Relaxed structures: Fdd2 PtF4(100) on P63/mmc MoS2(0001)

1 cell of PtF4(100) on 3 of MoS2(0001), with [011] along [1-100]; the film is strained by −0.6% and −0.7% in the plane and +0.8% along its normal. The learned potential PET-MAD placed the film on the substrate, for up to three pairs of terminations. DFT then relaxed up to 6 Å on each side of the interface, with the rest of the substrate held and the rest of the film rigid, and the same atoms of each slab alone.

The interface (32 F, 12 Mo, 8 Pt and 24 S atoms), relaxed in r2SCAN+rVV10:
76
Lattice="0 5.4989 0 -4.7622 -2.7494 0 0 0 56" pbc="T T F"
S -3.176 -1.832 6.651
S -1.589 0.918 6.651
S -0.001 3.667 6.651
Mo -1.59 -0.916 8.206
Mo -3.177 1.833 8.206
Mo -0.002 1.833 8.206
S -3.177 -1.831 9.762
S -1.589 0.918 9.762
S -0.002 3.668 9.762
S -1.587 -0.916 12.812
S -3.175 1.833 12.812
S 0 1.833 12.812
Mo -3.175 -1.833 14.367
Mo -1.587 0.916 14.367
Mo 0 3.666 14.367
S -1.587 -0.916 15.923
S -3.175 1.833 15.923
S 0 1.833 15.923
S -3.175 -1.833 19.013
S -1.587 0.916 19.013
S 0 3.666 19.013
Mo -1.587 -0.916 20.569
Mo -3.175 1.833 20.569
Mo 0 1.833 20.569
S -3.175 -1.833 22.124
S -1.587 0.916 22.124
S 0 3.666 22.124
S -3.187 0.006 25.127
S -0.015 0.009 25.125
S -1.602 2.758 25.125
Mo -1.601 -0.909 26.671
Mo -3.19 1.838 26.666
Mo -0.014 1.844 26.669
S -3.187 0.007 28.235
S -0.009 0.014 28.213
S -1.608 2.753 28.214
F -0.305 4.015 30.464
F -0.454 1.324 30.763
F -2.609 2.852 31.294
Pt -0.809 2.827 31.84
F -3.581 0.134 32.353
F -1.042 4.487 32.965
F -1.261 1.599 33.351
Pt -2.388 0.064 33.95
F -3.353 -1.41 34.629
F -3.407 1.386 35.083
F -0.921 2.82 35.349
F -1.001 0.065 35.392
Pt -0.166 4.127 36.446
F -4.066 0.067 37.629
F -1.676 1.393 37.629
F -4.07 2.812 37.605
F -1.667 4.141 37.599
Pt -0.174 1.38 38.778
F -3.28 -1.329 39.937
F -0.824 0.036 39.933
F -3.201 1.399 39.948
F -0.887 2.802 39.95
Pt -2.548 2.752 41.099
F -4.057 0.018 42.282
F -1.685 1.441 42.282
F -4.048 2.766 42.252
F -1.689 4.187 42.257
Pt -2.555 0.006 43.431
F -3.34 -1.292 44.522
F -3.414 1.45 44.457
F -1.053 0.036 44.879
F -1.015 2.77 45.213
Pt -4.759 1.452 45.927
F -3.516 2.891 46.524
F -3.429 0.309 46.806
F -1.136 4.256 47.535
Pt -3.176 -1.312 48.006
F -0.258 1.428 48.372
F -2.783 2.711 49.066
F -2.773 -0.101 49.364

The strained slab of Fdd2 PtF4(100) alone (32 F and 8 Pt atoms), relaxed in r2SCAN+rVV10:
40
Lattice="0 5.4989 0 -4.7622 -2.7494 0 0 0 32" pbc="T T F"
F -0.316 3.985 6.582
F -0.378 1.287 6.995
F -2.597 2.812 7.458
Pt -0.803 2.821 7.956
F -3.538 0.183 8.491
F -1.044 4.51 9.079
F -1.264 1.608 9.503
Pt -2.374 0.062 10.057
F -3.346 -1.422 10.721
F -3.399 1.379 11.192
F -1.003 0.064 11.507
F -0.912 2.82 11.471
Pt -0.157 4.133 12.553
F -4.056 0.073 13.736
F -1.666 1.399 13.736
F -4.06 2.819 13.711
F -1.657 4.147 13.705
Pt -0.164 1.387 14.885
F -3.27 -1.323 16.043
F -0.815 0.042 16.039
F -3.191 1.405 16.054
F -0.877 2.808 16.056
Pt -2.538 2.758 17.205
F -4.047 0.024 18.388
F -1.675 1.448 18.388
F -4.038 2.773 18.358
F -1.679 4.194 18.364
Pt -2.545 0.012 19.538
F -3.33 -1.286 20.628
F -3.405 1.456 20.563
F -1.043 0.042 20.985
F -1.006 2.776 21.32
Pt -4.749 1.458 22.033
F -3.506 2.898 22.631
F -3.419 0.315 22.912
F -1.126 4.262 23.642
Pt -3.166 -1.305 24.113
F -0.248 1.435 24.479
F -2.773 2.717 25.172
F -2.763 -0.095 25.47
